Relaxed structures from a DFT study of these cases:
- a large monolayer island on the (110) surface of NiAl (Pm-3m); unreconstructed, the step along [1-11] and the step along [001]
- the step along [1-10] on the (110) surface of NiAl (Pm-3m); unreconstructed, one layer high
- the step along [1-11] on the (110) surface of NiAl (Pm-3m); unreconstructed, one layer high
- the step along [001] on the (110) surface of NiAl (Pm-3m); unreconstructed, one layer high

They can include metastable forms, forms that only their symmetry keeps from distorting, and reference structures, such as a clean host or a free molecule. Many lattices were held, and may come from another functional.

A slab (17 Al and 18 Ni atoms), relaxed in PBEsol:
35
Lattice="4.0488 0 0 2.0244 6.0731 0 0 0 28.2" pbc="T T F"
Ni 4.049 1.453 6.259
Al 2.024 2.691 6.429
Ni 4.049 3.972 7.055
Al 2.024 5.363 7.296
Ni 2.024 0.602 7.832
Al 4.049 2.01 8.446
Ni 2.024 3.383 8.87
Al 4.049 4.722 9.328
Ni 2.024 6.049 9.782
Al 2.024 1.337 10.256
Ni 4.049 2.706 10.78
Al 2.024 4.045 11.243
Ni 4.049 5.404 11.711
Al 4.049 0.668 12.18
Ni 2.024 2.014 12.665
Al 4.049 3.378 13.151
Ni 2.024 4.723 13.631
Al 2.024 0 14.1
Ni 4.049 1.35 14.569
Al 2.024 2.695 15.049
Ni 4.049 4.059 15.535
Al 2.024 5.405 16.02
Ni 2.024 0.669 16.489
Al 4.049 2.029 16.957
Ni 2.024 3.367 17.42
Al 4.049 4.736 17.944
Ni 4.049 0.024 18.418
Al 2.024 1.351 18.872
Ni 4.049 2.69 19.33
Al 2.024 4.063 19.754
Ni 4.049 5.471 20.368
Al 4.049 0.71 20.904
Ni 2.024 2.101 21.145
Al 4.049 3.382 21.771
Ni 2.024 4.62 21.941

A slab (4 Al and 4 Ni atoms), relaxed in PBEsol:
8
Lattice="2.8629 0 0 0 4.0488 0 0 0 18.1" pbc="T T F"
Al 1.431 2.024 5.938
Ni 0 0 6.119
Al 1.431 0 8.028
Ni 0 2.024 8.067
Ni 0 0 10.033
Al 1.431 2.024 10.072
Ni 0 2.024 11.981
Al 1.431 0 12.162

A slab (5 Al and 5 Ni atoms), relaxed in PBEsol:
10
Lattice="2.8629 0 0 0 4.0488 0 0 0 20.1" pbc="T T F"
Al 1.431 2.024 5.921
Ni 0 0 6.102
Al 1.431 0 8.019
Ni 0 2.024 8.043
Ni 0 0 10.05
Al 1.431 2.024 10.05
Al 1.431 0 12.081
Ni 0 2.024 12.057
Ni 0 0 13.998
Al 1.431 2.024 14.179

A slab (6 Al and 6 Ni atoms), relaxed in PBEsol:
12
Lattice="2.8629 0 0 0 4.0488 0 0 0 22.1" pbc="T T F"
Al 1.431 2.024 5.905
Ni 0 0 6.094
Al 1.431 0 8.008
Ni 0 2.024 8.025
Ni 0 0 10.024
Al 1.431 2.024 10.042
Al 1.431 0 12.058
Ni 0 2.024 12.076
Ni 0 0 14.075
Al 1.431 2.024 14.092
Ni 0 2.024 16.006
Al 1.431 0 16.195

A slab (7 Al and 7 Ni atoms), relaxed in PBEsol:
14
Lattice="2.8629 0 0 0 4.0488 0 0 0 24.1" pbc="T T F"
Al 1.431 2.024 5.896
Ni 0 0 6.081
Al 1.431 0 7.995
Ni 0 2.024 8.019
Ni 0 0 10.011
Al 1.431 2.024 10.03
Al 1.431 0 12.05
Ni 0 2.024 12.05
Ni 0 0 14.089
Al 1.431 2.024 14.07
Al 1.431 0 16.105
Ni 0 2.024 16.081
Ni 0 0 18.019
Al 1.431 2.024 18.204

A slab (8 Al and 8 Ni atoms), relaxed in PBEsol:
16
Lattice="2.8629 0 0 0 4.0488 0 0 0 26.2" pbc="T T F"
Al 1.431 2.024 5.933
Ni 0 0 6.117
Al 1.431 0 8.031
Ni 0 2.024 8.055
Ni 0 0 10.051
Al 1.431 2.024 10.065
Al 1.431 0 12.088
Ni 0 2.024 12.085
Ni 0 0 14.115
Al 1.431 2.024 14.112
Al 1.431 0 16.135
Ni 0 2.024 16.149
Ni 0 0 18.145
Al 1.431 2.024 18.169
Ni 0 2.024 20.083
Al 1.431 0 20.267

A slab (9 Al and 9 Ni atoms), relaxed in PBEsol:
18
Lattice="2.8629 0 0 0 4.0488 0 0 0 28.2" pbc="T T F"
Al 1.431 2.024 5.92
Ni 0 0 6.105
Al 1.431 0 8.019
Ni 0 2.024 8.041
Ni 0 0 10.037
Al 1.431 2.024 10.054
Al 1.431 0 12.073
Ni 0 2.024 12.077
Ni 0 0 14.1
Al 1.431 2.024 14.1
Al 1.431 0 16.127
Ni 0 2.024 16.123
Al 1.431 2.024 18.146
Ni 0 0 18.163
Al 1.431 0 20.181
Ni 0 2.024 20.159
Ni 0 0 22.095
Al 1.431 2.024 22.28

A slab (10 Al and 10 Ni atoms), relaxed in PBEsol:
20
Lattice="2.8629 0 0 0 4.0488 0 0 0 30.2" pbc="T T F"
Al 1.431 2.024 5.908
Ni 0 0 6.093
Al 1.431 0 8.006
Ni 0 2.024 8.03
Ni 0 0 10.024
Al 1.431 2.024 10.042
Al 1.431 0 12.061
Ni 0 2.024 12.063
Ni 0 0 14.092
Al 1.431 2.024 14.085
Al 1.431 0 16.115
Ni 0 2.024 16.108
Ni 0 0 18.137
Al 1.431 2.024 18.139
Al 1.431 0 20.158
Ni 0 2.024 20.176
Ni 0 0 22.17
Al 1.431 2.024 22.194
Ni 0 2.024 24.107
Al 1.431 0 24.292

A slab (11 Al and 11 Ni atoms), relaxed in PBEsol:
22
Lattice="2.8629 0 0 0 4.0488 0 0 0 32.2" pbc="T T F"
Al 1.431 2.024 5.896
Ni 0 0 6.08
Al 1.431 0 7.994
Ni 0 2.024 8.017
Ni 0 0 10.012
Al 1.431 2.024 10.029
Al 1.431 0 12.049
Ni 0 2.024 12.05
Ni 0 0 14.078
Al 1.431 2.024 14.074
Al 1.431 0 16.1
Ni 0 2.024 16.1
Ni 0 0 18.122
Al 1.431 2.024 18.126
Ni 0 2.024 20.15
Al 1.431 0 20.151
Ni 0 0 22.188
Al 1.431 2.024 22.171
Al 1.431 0 24.206
Ni 0 2.024 24.183
Ni 0 0 26.12
Al 1.431 2.024 26.304

A slab (12 Al and 12 Ni atoms), relaxed in PBEsol:
24
Lattice="2.8629 0 0 0 4.0488 0 0 0 34.3" pbc="T T F"
Al 1.431 2.024 5.933
Ni 0 0 6.118
Al 1.431 0 8.032
Ni 0 2.024 8.055
Ni 0 0 10.05
Al 1.431 2.024 10.067
Al 1.431 0 12.086
Ni 0 2.024 12.089
Ni 0 0 14.115
Al 1.431 2.024 14.112
Al 1.431 0 16.139
Ni 0 2.024 16.135
Ni 0 0 18.165
Al 1.431 2.024 18.161
Al 1.431 0 20.188
Ni 0 2.024 20.185
Ni 0 0 22.211
Al 1.431 2.024 22.214
Al 1.431 0 24.233
Ni 0 2.024 24.25
Ni 0 0 26.245
Al 1.431 2.024 26.268
Ni 0 2.024 28.182
Al 1.431 0 28.367

A slab (13 Al and 13 Ni atoms), relaxed in PBEsol:
26
Lattice="2.8629 0 0 0 4.0488 0 0 0 36.3" pbc="T T F"
Al 1.431 2.024 5.921
Ni 0 0 6.105
Al 1.431 0 8.019
Ni 0 2.024 8.043
Ni 0 0 10.036
Al 1.431 2.024 10.055
Al 1.431 0 12.073
Ni 0 2.024 12.076
Ni 0 0 14.104
Al 1.431 2.024 14.099
Al 1.431 0 16.126
Ni 0 2.024 16.122
Ni 0 0 18.15
Al 1.431 2.024 18.15
Al 1.431 0 20.174
Ni 0 2.024 20.178
Ni 0 0 22.196
Al 1.431 2.024 22.201
Al 1.431 0 24.227
Ni 0 2.024 24.224
Al 1.431 2.024 26.245
Ni 0 0 26.264
Al 1.431 0 28.281
Ni 0 2.024 28.257
Ni 0 0 30.195
Al 1.431 2.024 30.379

A slab (12 Al and 13 Ni atoms), relaxed in PBEsol:
25
Lattice="4.0488 0 0 2.0244 6.0731 0 0 0 23.5" pbc="T T F"
Ni 2.024 2.154 6.302
Al 4.049 3.389 6.468
Ni 2.024 4.663 7.097
Al 4.049 6.06 7.333
Ni 4.049 1.302 7.88
Al 2.024 2.705 8.489
Ni 4.049 4.084 8.912
Al 2.024 5.413 9.368
Ni 2.024 0.662 9.814
Al 4.049 2.019 10.29
Ni 2.024 3.398 10.824
Al 4.049 4.73 11.29
Ni 0 0 11.75
Al 2.024 1.343 12.21
Ni 4.049 2.675 12.676
Al 2.024 4.054 13.21
Ni 4.049 5.411 13.686
Al 4.049 0.66 14.132
Ni 2.024 1.989 14.588
Al 4.049 3.368 15.011
Ni 2.024 4.771 15.62
Al 2.024 0.013 16.167
Ni 4.049 1.41 16.403
Al 2.024 2.684 17.032
Ni 4.049 3.919 17.198

A slab (18 Al and 17 Ni atoms), relaxed in PBEsol:
35
Lattice="4.0488 0 0 2.0244 6.0731 0 0 0 28.2" pbc="T T F"
Al 2.024 1.388 6.099
Ni 4.049 2.732 6.622
Al 2.024 4.098 6.826
Ni 4.049 5.358 7.458
Al 4.049 0.65 7.826
Ni 2.024 2.017 8.435
Al 4.049 3.363 8.887
Ni 2.024 4.72 9.297
Al 4.049 6.071 9.799
Ni 4.049 1.347 10.282
Al 2.024 2.702 10.779
Ni 4.049 4.064 11.244
Al 2.024 5.399 11.708
Ni 2.024 0.666 12.192
Al 4.049 2.025 12.667
Ni 2.024 3.372 13.151
Al 4.049 4.722 13.629
Ni 0 0 14.1
Al 2.024 1.351 14.571
Ni 4.049 2.701 15.049
Al 2.024 4.048 15.533
Ni 4.049 5.407 16.008
Al 4.049 0.674 16.492
Ni 2.024 2.009 16.956
Al 4.049 3.371 17.421
Ni 2.024 4.726 17.918
Al 2.024 0.002 18.401
Ni 4.049 1.353 18.903
Al 2.024 2.71 19.313
Ni 4.049 4.056 19.765
Al 2.024 5.423 20.374
Ni 2.024 0.715 20.742
Al 4.049 1.975 21.374
Ni 2.024 3.341 21.578
Al 4.049 4.685 22.101

A slab (13 Al and 12 Ni atoms), relaxed in PBEsol:
25
Lattice="4.0488 0 0 2.0244 6.0731 0 0 0 23.5" pbc="T T F"
Al 4.049 2.057 6.127
Ni 2.024 3.398 6.646
Al 4.049 4.77 6.858
Ni 2.024 6.03 7.496
Al 2.024 1.324 7.857
Ni 4.049 2.697 8.463
Al 2.024 4.036 8.917
Ni 4.049 5.4 9.326
Al 4.049 0.677 9.831
Ni 2.024 2.022 10.316
Al 4.049 3.375 10.811
Ni 2.024 4.744 11.269
Al 2.024 0 11.75
Ni 4.049 1.329 12.231
Al 2.024 2.698 12.689
Ni 4.049 4.051 13.184
Al 2.024 5.396 13.669
Ni 2.024 0.673 14.174
Al 4.049 2.038 14.583
Ni 2.024 3.376 15.037
Al 4.049 4.749 15.643
Ni 4.049 0.043 16.004
Al 2.024 1.303 16.642
Ni 4.049 2.675 16.854
Al 2.024 4.017 17.373

A slab (26 Al and 27 Ni atoms), relaxed in PBEsol:
53
Lattice="4.0488 0 0 2.0244 8.824 0 0 0 29.1" pbc="T T F"
Al 2.024 0.509 6.327
Ni 2.024 8.068 6.267
Ni 4.049 1.854 6.808
Al 2.024 3.235 6.904
Ni 4.049 4.547 7.41
Al 2.024 5.996 7.5
Ni 4.049 7.357 7.904
Al 4.049 0.004 8.382
Ni 2.024 1.414 8.703
Al 4.049 2.783 9
Ni 2.024 4.187 9.275
Al 4.049 5.568 9.59
Ni 2.024 6.926 9.912
Al 4.049 8.332 10.251
Ni 4.049 0.927 10.632
Al 2.024 2.332 10.958
Ni 4.049 3.734 11.273
Al 2.024 5.107 11.589
Ni 4.049 6.493 11.895
Al 2.024 7.879 12.239
Ni 2.024 0.45 12.566
Al 4.049 1.856 12.916
Ni 2.024 3.256 13.246
Al 4.049 4.649 13.562
Ni 2.024 6.039 13.901
Al 4.049 7.431 14.217
Ni 0 0 14.55
Al 2.024 1.393 14.883
Ni 4.049 2.785 15.199
Al 2.024 4.175 15.538
Ni 4.049 5.568 15.854
Al 2.024 6.968 16.184
Ni 4.049 8.374 16.534
Al 4.049 0.945 16.861
Ni 2.024 2.331 17.205
Al 4.049 3.717 17.511
Ni 2.024 5.09 17.827
Al 4.049 6.492 18.142
Ni 2.024 7.897 18.468
Al 2.024 0.492 18.849
Ni 4.049 1.898 19.188
Al 2.024 3.256 19.51
Ni 4.049 4.637 19.825
Al 2.024 6.041 20.1
Ni 4.049 7.41 20.397
Al 2.024 8.82 20.718
Ni 2.024 1.467 21.196
Al 4.049 2.828 21.6
Ni 2.024 4.277 21.69
Al 4.049 5.59 22.196
Ni 2.024 6.97 22.292
Ni 4.049 0.756 22.833
Al 4.049 8.315 22.773

A slab (19 Al and 20 Ni atoms), relaxed in PBEsol:
39
Lattice="4.0488 0 0 2.0244 8.824 0 0 0 24.5" pbc="T T F"
Ni 2.024 0.19 6.265
Al 4.049 1.446 6.32
Ni 2.024 2.794 6.802
Al 4.049 4.177 6.902
Ni 2.024 5.489 7.416
Al 4.049 6.937 7.499
Ni 2.024 8.296 7.907
Al 2.024 0.943 8.381
Ni 4.049 2.348 8.695
Al 2.024 3.72 8.993
Ni 4.049 5.129 9.278
Al 2.024 6.512 9.598
Ni 4.049 7.875 9.917
Al 4.049 0.45 10.261
Ni 2.024 1.872 10.624
Al 4.049 3.262 10.954
Ni 2.024 4.665 11.259
Al 4.049 6.041 11.581
Ni 2.024 7.436 11.914
Al 2.024 0 12.25
Ni 4.049 1.388 12.586
Al 2.024 2.784 12.919
Ni 4.049 4.159 13.241
Al 2.024 5.562 13.546
Ni 4.049 6.952 13.876
Al 2.024 8.374 14.239
Ni 2.024 0.949 14.583
Al 4.049 2.312 14.902
Ni 2.024 3.695 15.222
Al 4.049 5.104 15.507
Ni 2.024 6.476 15.805
Al 4.049 7.881 16.119
Ni 4.049 0.528 16.593
Al 2.024 1.887 17.001
Ni 4.049 3.335 17.084
Al 2.024 4.647 17.598
Ni 4.049 6.03 17.698
Al 2.024 7.378 18.18
Ni 4.049 8.635 18.235

A slab (27 Al and 26 Ni atoms), relaxed in PBEsol:
53
Lattice="4.0488 0 0 2.0244 8.824 0 0 0 29.1" pbc="T T F"
Al 4.049 7.96 6.123
Ni 4.049 0.526 6.509
Al 2.024 1.901 6.577
Ni 4.049 3.225 7.103
Al 2.024 4.658 7.195
Ni 4.049 5.98 7.672
Al 2.024 7.387 7.899
Ni 2.024 0 8.386
Al 4.049 1.399 8.677
Ni 2.024 2.797 8.965
Al 4.049 4.174 9.3
Ni 2.024 5.565 9.581
Al 4.049 6.953 9.935
Ni 2.024 8.349 10.268
Al 2.024 0.936 10.63
Ni 4.049 2.338 10.951
Al 2.024 3.724 11.267
Ni 4.049 5.113 11.582
Al 2.024 6.497 11.909
Ni 4.049 7.887 12.246
Al 4.049 0.461 12.581
Ni 2.024 1.86 12.91
Al 4.049 3.255 13.237
Ni 2.024 4.646 13.573
Al 4.049 6.036 13.89
Ni 2.024 7.427 14.219
Al 2.024 0 14.55
Ni 4.049 1.397 14.881
Al 2.024 2.789 15.21
Ni 4.049 4.178 15.527
Al 2.024 5.569 15.863
Ni 4.049 6.964 16.19
Al 2.024 8.363 16.519
Ni 2.024 0.937 16.854
Al 4.049 2.327 17.191
Ni 2.024 3.711 17.518
Al 4.049 5.1 17.833
Ni 2.024 6.486 18.149
Al 4.049 7.888 18.47
Ni 4.049 0.475 18.832
Al 2.024 1.871 19.165
Ni 4.049 3.26 19.519
Al 2.024 4.65 19.8
Ni 4.049 6.027 20.135
Al 2.024 7.425 20.423
Ni 2.024 0 20.714
Al 4.049 1.438 21.201
Ni 2.024 2.844 21.428
Al 4.049 4.166 21.905
Ni 2.024 5.599 21.997
Al 4.049 6.923 22.523
Ni 2.024 8.298 22.591
Al 2.024 0.864 22.977

A slab (20 Al and 19 Ni atoms), relaxed in PBEsol:
39
Lattice="4.0488 0 0 2.0244 8.824 0 0 0 24.5" pbc="T T F"
Al 4.049 0.064 6.132
Ni 2.024 1.452 6.507
Al 4.049 2.829 6.578
Ni 2.024 4.153 7.104
Al 4.049 5.59 7.203
Ni 2.024 6.911 7.678
Al 4.049 8.316 7.905
Ni 4.049 0.933 8.39
Al 2.024 2.327 8.675
Ni 4.049 3.727 8.967
Al 2.024 5.103 9.299
Ni 4.049 6.499 9.587
Al 2.024 7.889 9.942
Ni 2.024 0.465 10.277
Al 4.049 1.869 10.634
Ni 2.024 3.267 10.937
Al 4.049 4.649 11.267
Ni 2.024 6.04 11.572
Al 4.049 7.427 11.909
Ni 0 0 12.25
Al 2.024 1.397 12.591
Ni 4.049 2.784 12.928
Al 2.024 4.175 13.233
Ni 4.049 5.557 13.563
Al 2.024 6.955 13.866
Ni 4.049 8.359 14.223
Al 4.049 0.935 14.558
Ni 2.024 2.325 14.913
Al 4.049 3.721 15.201
Ni 2.024 5.097 15.533
Al 4.049 6.497 15.825
Ni 2.024 7.891 16.11
Al 2.024 0.508 16.595
Ni 4.049 1.913 16.822
Al 2.024 3.234 17.297
Ni 4.049 4.671 17.396
Al 2.024 5.995 17.922
Ni 4.049 7.372 17.993
Al 2.024 8.76 18.368

A slab (35 Al and 36 Ni atoms), relaxed in PBEsol:
71
Lattice="4.0488 0 0 2.0244 11.6292 0 0 0 29.4" pbc="T T F"
Ni 2.024 9.029 6.233
Al 4.049 10.299 6.23
Ni 4.049 0.056 6.64
Al 2.024 1.439 6.661
Ni 4.049 2.782 7.089
Al 2.024 4.197 7.121
Ni 4.049 5.527 7.545
Al 2.024 7 7.56
Ni 4.049 8.396 7.893
Al 2.024 9.899 8.3
Ni 4.049 11.32 8.548
Al 4.049 1.078 8.775
Ni 2.024 2.475 9.006
Al 4.049 3.869 9.231
Ni 2.024 5.284 9.43
Al 4.049 6.687 9.662
Ni 2.024 8.07 9.91
Al 4.049 9.487 10.187
Ni 2.024 10.931 10.498
Al 2.024 0.718 10.756
Ni 4.049 2.141 10.995
Al 2.024 3.546 11.224
Ni 4.049 4.948 11.445
Al 2.024 6.338 11.687
Ni 4.049 7.731 11.925
Al 2.024 9.139 12.188
Ni 4.049 10.556 12.448
Al 4.049 0.357 12.73
Ni 2.024 1.785 12.979
Al 4.049 3.189 13.22
Ni 2.024 4.592 13.469
Al 4.049 5.991 13.691
Ni 2.024 7.387 13.946
Al 4.049 8.795 14.18
Ni 2.024 10.205 14.438
Al 2.024 0 14.7
Ni 4.049 1.424 14.962
Al 2.024 2.834 15.22
Ni 4.049 4.242 15.454
Al 2.024 5.638 15.709
Ni 4.049 7.037 15.931
Al 2.024 8.44 16.18
Ni 4.049 9.844 16.421
Al 2.024 11.272 16.67
Ni 2.024 1.073 16.952
Al 4.049 2.49 17.212
Ni 2.024 3.898 17.475
Al 4.049 5.291 17.713
Ni 2.024 6.681 17.955
Al 4.049 8.083 18.176
Ni 2.024 9.488 18.405
Al 4.049 10.911 18.644
Ni 4.049 0.698 18.902
Al 2.024 2.142 19.213
Ni 4.049 3.56 19.49
Al 2.024 4.942 19.738
Ni 4.049 6.345 19.97
Al 2.024 7.76 20.169
Ni 4.049 9.155 20.394
Al 2.024 10.552 20.625
Ni 2.024 0.309 20.852
Al 4.049 1.73 21.1
Ni 2.024 3.233 21.507
Al 4.049 4.629 21.84
Ni 2.024 6.102 21.855
Al 4.049 7.432 22.279
Ni 2.024 8.847 22.311
Al 4.049 10.191 22.739
Ni 2.024 11.573 22.76
Al 2.024 1.33 23.17
Ni 4.049 2.6 23.167

A slab (25 Al and 26 Ni atoms), relaxed in PBEsol:
51
Lattice="4.0488 0 0 2.0244 11.6292 0 0 0 24.5" pbc="T T F"
Al 4.049 1.129 6.265
Ni 4.049 11.49 6.279
Ni 2.024 2.507 6.675
Al 4.049 3.9 6.688
Ni 2.024 5.243 7.125
Al 4.049 6.664 7.167
Ni 2.024 8.003 7.594
Al 4.049 9.47 7.614
Ni 2.024 10.863 7.946
Al 2.024 0.734 8.344
Ni 4.049 2.155 8.579
Al 2.024 3.541 8.803
Ni 4.049 4.934 9.038
Al 2.024 6.332 9.265
Ni 4.049 7.749 9.476
Al 2.024 9.161 9.715
Ni 4.049 10.555 9.967
Al 4.049 0.338 10.242
Ni 2.024 1.783 10.533
Al 4.049 3.179 10.796
Ni 2.024 4.586 11.021
Al 4.049 5.997 11.252
Ni 2.024 7.402 11.479
Al 4.049 8.808 11.717
Ni 2.024 10.225 11.982
Al 2.024 0 12.25
Ni 4.049 1.404 12.518
Al 2.024 2.821 12.783
Ni 4.049 4.227 13.021
Al 2.024 5.632 13.248
Ni 4.049 7.043 13.479
Al 2.024 8.45 13.704
Ni 4.049 9.846 13.967
Al 2.024 11.291 14.258
Ni 2.024 1.074 14.533
Al 4.049 2.469 14.785
Ni 2.024 3.881 15.024
Al 4.049 5.297 15.235
Ni 2.024 6.695 15.462
Al 4.049 8.088 15.697
Ni 2.024 9.474 15.921
Al 4.049 10.895 16.156
Ni 4.049 0.767 16.554
Al 2.024 2.159 16.886
Ni 4.049 3.626 16.906
Al 2.024 4.965 17.333
Ni 4.049 6.386 17.375
Al 2.024 7.729 17.812
Ni 4.049 9.122 17.825
Ni 2.024 0.139 18.221
Al 2.024 10.5 18.235

A slab (36 Al and 35 Ni atoms), relaxed in PBEsol:
71
Lattice="4.0488 0 0 2.0244 11.6292 0 0 0 29.4" pbc="T T F"
Al 4.049 8.884 6.096
Al 2.024 0.046 6.408
Ni 2.024 10.298 6.401
Ni 4.049 1.4 6.853
Al 2.024 2.825 6.893
Ni 4.049 4.177 7.312
Al 2.024 5.622 7.339
Ni 4.049 6.978 7.734
Al 2.024 8.398 7.888
Ni 4.049 9.863 8.305
Al 2.024 11.283 8.519
Ni 2.024 1.06 8.753
Al 4.049 2.469 8.982
Ni 2.024 3.875 9.218
Al 4.049 5.266 9.457
Ni 2.024 6.673 9.665
Al 4.049 8.075 9.945
Ni 2.024 9.495 10.202
Al 4.049 10.922 10.494
Ni 4.049 0.717 10.729
Al 2.024 2.124 10.979
Ni 4.049 3.528 11.207
Al 2.024 4.93 11.458
Ni 4.049 6.33 11.696
Al 2.024 7.734 11.937
Ni 4.049 9.141 12.201
Al 2.024 10.564 12.458
Ni 2.024 0.352 12.713
Al 4.049 1.769 12.968
Ni 2.024 3.178 13.226
Al 4.049 4.581 13.453
Ni 2.024 5.986 13.705
Al 4.049 7.39 13.942
Ni 2.024 8.795 14.189
Al 4.049 10.215 14.443
Ni 0 0 14.7
Al 2.024 1.414 14.957
Ni 4.049 2.834 15.211
Al 2.024 4.24 15.458
Ni 4.049 5.644 15.695
Al 2.024 7.048 15.947
Ni 4.049 8.451 16.174
Al 2.024 9.86 16.432
Ni 4.049 11.278 16.687
Al 4.049 1.066 16.942
Ni 2.024 2.488 17.199
Al 4.049 3.895 17.463
Ni 2.024 5.299 17.704
Al 4.049 6.7 17.942
Ni 2.024 8.101 18.193
Al 4.049 9.505 18.421
Ni 2.024 10.912 18.671
Al 2.024 0.707 18.906
Ni 4.049 2.134 19.198
Al 2.024 3.554 19.455
Ni 4.049 4.956 19.735
Al 2.024 6.363 19.943
Ni 4.049 7.754 20.182
Al 2.024 9.16 20.418
Ni 4.049 10.569 20.647
Al 4.049 0.346 20.881
Ni 2.024 1.766 21.095
Al 4.049 3.231 21.512
Ni 2.024 4.651 21.666
Al 4.049 6.007 22.061
Ni 2.024 7.453 22.088
Al 4.049 8.804 22.507
Ni 2.024 10.229 22.547
Ni 4.049 1.331 22.999
Al 4.049 11.584 22.992
Al 2.024 2.745 23.304

A slab (26 Al and 25 Ni atoms), relaxed in PBEsol:
51
Lattice="4.0488 0 0 2.0244 11.6292 0 0 0 24.5" pbc="T T F"
Al 2.024 11.344 6.131
Ni 2.024 1.119 6.436
Al 4.049 2.507 6.444
Ni 2.024 3.865 6.893
Al 4.049 5.293 6.926
Ni 2.024 6.645 7.356
Al 4.049 8.094 7.39
Ni 2.024 9.449 7.783
Al 4.049 10.866 7.933
Ni 4.049 0.7 8.34
Al 2.024 2.119 8.55
Ni 4.049 3.53 8.788
Al 2.024 4.936 9.02
Ni 4.049 6.344 9.259
Al 2.024 7.736 9.501
Ni 4.049 9.156 9.718
Al 2.024 10.555 9.993
Ni 2.024 0.349 10.247
Al 4.049 1.768 10.536
Ni 2.024 3.182 10.755
Al 4.049 4.586 11.017
Ni 2.024 5.987 11.245
Al 4.049 7.401 11.493
Ni 2.024 8.808 11.73
Al 4.049 10.215 11.986
Ni 0 0 12.25
Al 2.024 1.415 12.514
Ni 4.049 2.821 12.77
Al 2.024 4.228 13.007
Ni 4.049 5.642 13.255
Al 2.024 7.043 13.483
Ni 4.049 8.447 13.745
Al 2.024 9.861 13.964
Ni 4.049 11.28 14.253
Al 4.049 1.074 14.507
Ni 2.024 2.474 14.782
Al 4.049 3.893 14.999
Ni 2.024 5.285 15.241
Al 4.049 6.693 15.48
Ni 2.024 8.099 15.712
Al 4.049 9.51 15.95
Ni 2.024 10.929 16.16
Al 2.024 0.763 16.567
Ni 4.049 2.18 16.717
Al 2.024 3.536 17.11
Ni 4.049 4.984 17.144
Al 2.024 6.337 17.574
Ni 4.049 7.764 17.607
Al 2.024 9.123 18.056
Ni 4.049 10.51 18.064
Al 4.049 0.285 18.369

A slab (44 Al and 45 Ni atoms), relaxed in PBEsol:
89
Lattice="4.0488 0 0 2.0244 14.4569 0 0 0 29.6" pbc="T T F"
Ni 2.024 10.149 6.223
Al 4.049 11.424 6.174
Ni 2.024 12.82 6.537
Al 4.049 14.214 6.517
Ni 4.049 1.125 6.915
Al 2.024 2.552 6.907
Ni 4.049 3.912 7.288
Al 2.024 5.338 7.276
Al 2.024 8.164 7.616
Ni 4.049 6.691 7.655
Ni 4.049 9.575 7.904
Al 2.024 11.091 8.256
Ni 4.049 12.521 8.453
Al 2.024 13.917 8.636
Ni 2.024 0.863 8.833
Al 4.049 2.271 9.016
Ni 2.024 3.678 9.211
Al 4.049 5.085 9.389
Ni 2.024 6.515 9.547
Al 4.049 7.927 9.732
Ni 2.024 9.32 9.933
Al 4.049 10.746 10.157
Ni 2.024 12.202 10.413
Al 4.049 13.618 10.634
Ni 4.049 0.584 10.818
Al 2.024 1.998 11.027
Ni 4.049 3.41 11.199
Al 2.024 4.833 11.394
Ni 4.049 6.244 11.566
Al 2.024 7.647 11.766
Ni 4.049 9.055 11.956
Al 2.024 10.464 12.171
Ni 4.049 11.876 12.381
Al 2.024 13.318 12.613
Ni 2.024 0.295 12.823
Al 4.049 1.719 13.02
Ni 2.024 3.146 13.219
Al 4.049 4.554 13.4
Ni 2.024 5.966 13.603
Al 4.049 7.369 13.782
Ni 2.024 8.771 13.992
Al 4.049 10.182 14.18
Ni 2.024 11.591 14.386
Al 4.049 13.023 14.589
Ni 0 0 14.8
Al 2.024 1.434 15.011
Ni 4.049 2.866 15.214
Al 2.024 4.275 15.42
Ni 4.049 5.686 15.608
Al 2.024 7.088 15.818
Ni 4.049 8.491 15.997
Al 2.024 9.903 16.2
Ni 4.049 11.311 16.381
Al 2.024 12.738 16.58
Ni 4.049 14.162 16.777
Al 4.049 1.139 16.987
Ni 2.024 2.581 17.219
Al 4.049 3.993 17.429
Ni 2.024 5.402 17.644
Al 4.049 6.81 17.834
Ni 2.024 8.213 18.034
Al 4.049 9.624 18.206
Ni 2.024 11.047 18.401
Al 4.049 12.458 18.573
Ni 2.024 13.873 18.782
Al 2.024 0.839 18.966
Ni 4.049 2.255 19.187
Al 2.024 3.711 19.443
Ni 4.049 5.137 19.667
Al 2.024 6.53 19.868
Ni 4.049 7.942 20.053
Al 2.024 9.372 20.211
Ni 4.049 10.779 20.389
Al 2.024 12.186 20.584
Ni 4.049 13.593 20.767
Al 4.049 0.54 20.964
Ni 2.024 1.936 21.147
Al 4.049 3.365 21.344
Ni 2.024 4.882 21.696
Ni 2.024 7.766 21.945
Al 4.049 6.293 21.984
Al 4.049 9.119 22.324
Ni 2.024 10.545 22.312
Al 4.049 11.905 22.693
Ni 2.024 13.332 22.685
Al 2.024 0.242 23.083
Ni 4.049 1.637 23.063
Al 2.024 3.033 23.426
Ni 4.049 4.308 23.377
